Relaxed crystal structures

Cs3VTe2S2 (Fmm2), relaxed in r2SCAN+rVV10:
{"group": "Fmm2", "cell": {"a": 11.514, "b": 12.704, "c": 8.929}, "sites": [["Cs", "4a", 0, 0, 0], ["Cs", "8b", 0.25, 0.25, 0.1134], ["V", "4a", 0, 0, 0.5288], ["Te", "8c", 0, 0.1645, 0.3676], ["S", "8d", 0.1504, 0, 0.6653]]}

Cs2TeS2 (Cmc21), relaxed in r2SCAN+rVV10:
{"group": "Cmc2_1", "cell": {"a": 7.736, "b": 11.32, "c": 8.122}, "sites": [["Cs", "4a", 0, 0.8979, 0.16], ["Cs", "4a", 0, 0.5686, 0.356], ["Te", "4a", 0, 0.2198, 0.2034], ["S", "8b", 0.2377, 0.1656, 0.0256]]}

K2TeS2 (Imm2), relaxed in r2SCAN+rVV10:
{"group": "Imm2", "cell": {"a": 9.329, "b": 7.443, "c": 4.097}, "sites": [["Te", "2a", 0, 0, 0.08], ["S", "4d", 0, 0.2541, 0.476], ["K", "4c", 0.3045, 0, 0.5168]]}

CsBTeS (Immm), relaxed in r2SCAN+rVV10:
{"group": "Immm", "cell": {"a": 4.682, "b": 6.256, "c": 19.141}, "sites": [["Cs", "4i", 0, 0, 0.3702], ["B", "4i", 0, 0, 0.0621], ["Te", "4i", 0, 0, 0.1713], ["S", "4g", 0, 0.2279, 0]]}

CsBTeS (C2/m), relaxed in r2SCAN+rVV10:
{"group": "C2/m", "cell": {"a": 7.983, "b": 7.693, "c": 9.347, "beta": 104.42}, "sites": [["Cs", "4i", 0.2429, 0, 0.2651], ["B", "4i", 0.3952, 0, 0.8844], ["Te", "4i", 0.2211, 0, 0.6747], ["S", "4g", 0, 0.3149, 0]]}

Na2Sr2TeS4 (C2/m), relaxed in r2SCAN:
{"group": "I2/m", "cell": {"a": 9.043, "b": 5.823, "c": 9.117, "beta": 87.5}, "sites": [["Te", "2a", 0, 0, 0], ["S", "4i", 0.2885, 0, 0.8952], ["S", "4i", 0.0921, 0, 0.2838], ["Na", "4i", 0.3907, 0, 0.1788], ["Sr", "4i", 0.794, 0, 0.4136]]}

K2Ba2TeS4 (C2/m), relaxed in r2SCAN:
{"group": "I2/m", "cell": {"a": 9.701, "b": 6.268, "c": 9.429, "beta": 87.54}, "sites": [["Te", "2a", 0, 0, 0], ["S", "4i", 0.2711, 0, 0.9021], ["S", "4i", 0.0794, 0, 0.2791], ["K", "4i", 0.4022, 0, 0.1984], ["Ba", "4i", 0.7912, 0, 0.4165]]}

Rb2Zn2TeS4 (C2/m), relaxed in r2SCAN+rVV10:
{"group": "C2/m", "cell": {"a": 5.572, "b": 13.183, "c": 7.091, "beta": 111.52}, "sites": [["Te", "2a", 0, 0, 0], ["Zn", "4g", 0, 0.2641, 0], ["Rb", "4h", 0, 0.3604, 0.5], ["S", "8j", 0.8642, 0.1495, 0.2034]]}

K2Zn2TeS4 (C2/m), relaxed in r2SCAN+rVV10:
{"group": "C2/m", "cell": {"a": 5.453, "b": 13.159, "c": 6.967, "beta": 111.57}, "sites": [["Te", "2a", 0, 0, 0], ["Zn", "4g", 0, 0.2641, 0], ["K", "4h", 0, 0.3555, 0.5], ["S", "8j", 0.868, 0.1493, 0.2113]]}

K2Be2TeS4 (C2/m), relaxed in r2SCAN:
{"group": "C2/m", "cell": {"a": 5.134, "b": 13.027, "c": 6.858, "beta": 111.11}, "sites": [["Te", "2a", 0, 0, 0], ["Be", "4g", 0, 0.2573, 0], ["K", "4h", 0, 0.3573, 0.5], ["S", "8j", 0.8498, 0.1594, 0.189]]}

K2Be2TeS4 (C2/m), relaxed in r2SCAN+rVV10:
{"group": "C2/m", "cell": {"a": 5.106, "b": 12.956, "c": 6.791, "beta": 111.27}, "sites": [["Te", "2a", 0, 0, 0], ["Be", "4g", 0, 0.2572, 0], ["K", "4h", 0, 0.3589, 0.5], ["S", "8j", 0.8501, 0.1591, 0.1918]]}

K2Be2TeS4 (Cmcm), relaxed in r2SCAN+rVV10:
{"group": "Cmcm", "cell": {"a": 12.955, "b": 5.105, "c": 12.66}, "sites": [["Te", "4a", 0, 0, 0], ["Be", "8e", 0.2572, 0, 0], ["K", "8g", 0.3588, 0.7589, 0.25], ["S", "16h", 0.1591, 0.7577, 0.0958]]}

K2Be2TeS4 (Cccm), relaxed in r2SCAN+rVV10:
{"group": "Cccm", "cell": {"a": 5.085, "b": 12.645, "c": 12.95}, "sites": [["Te", "4c", 0, 0, 0], ["Be", "4a", 0, 0, 0.25], ["Be", "4b", 0, 0.5, 0.25], ["K", "8k", 0.25, 0.25, 0.1415], ["S", "16m", 0.7487, 0.0954, 0.158]]}
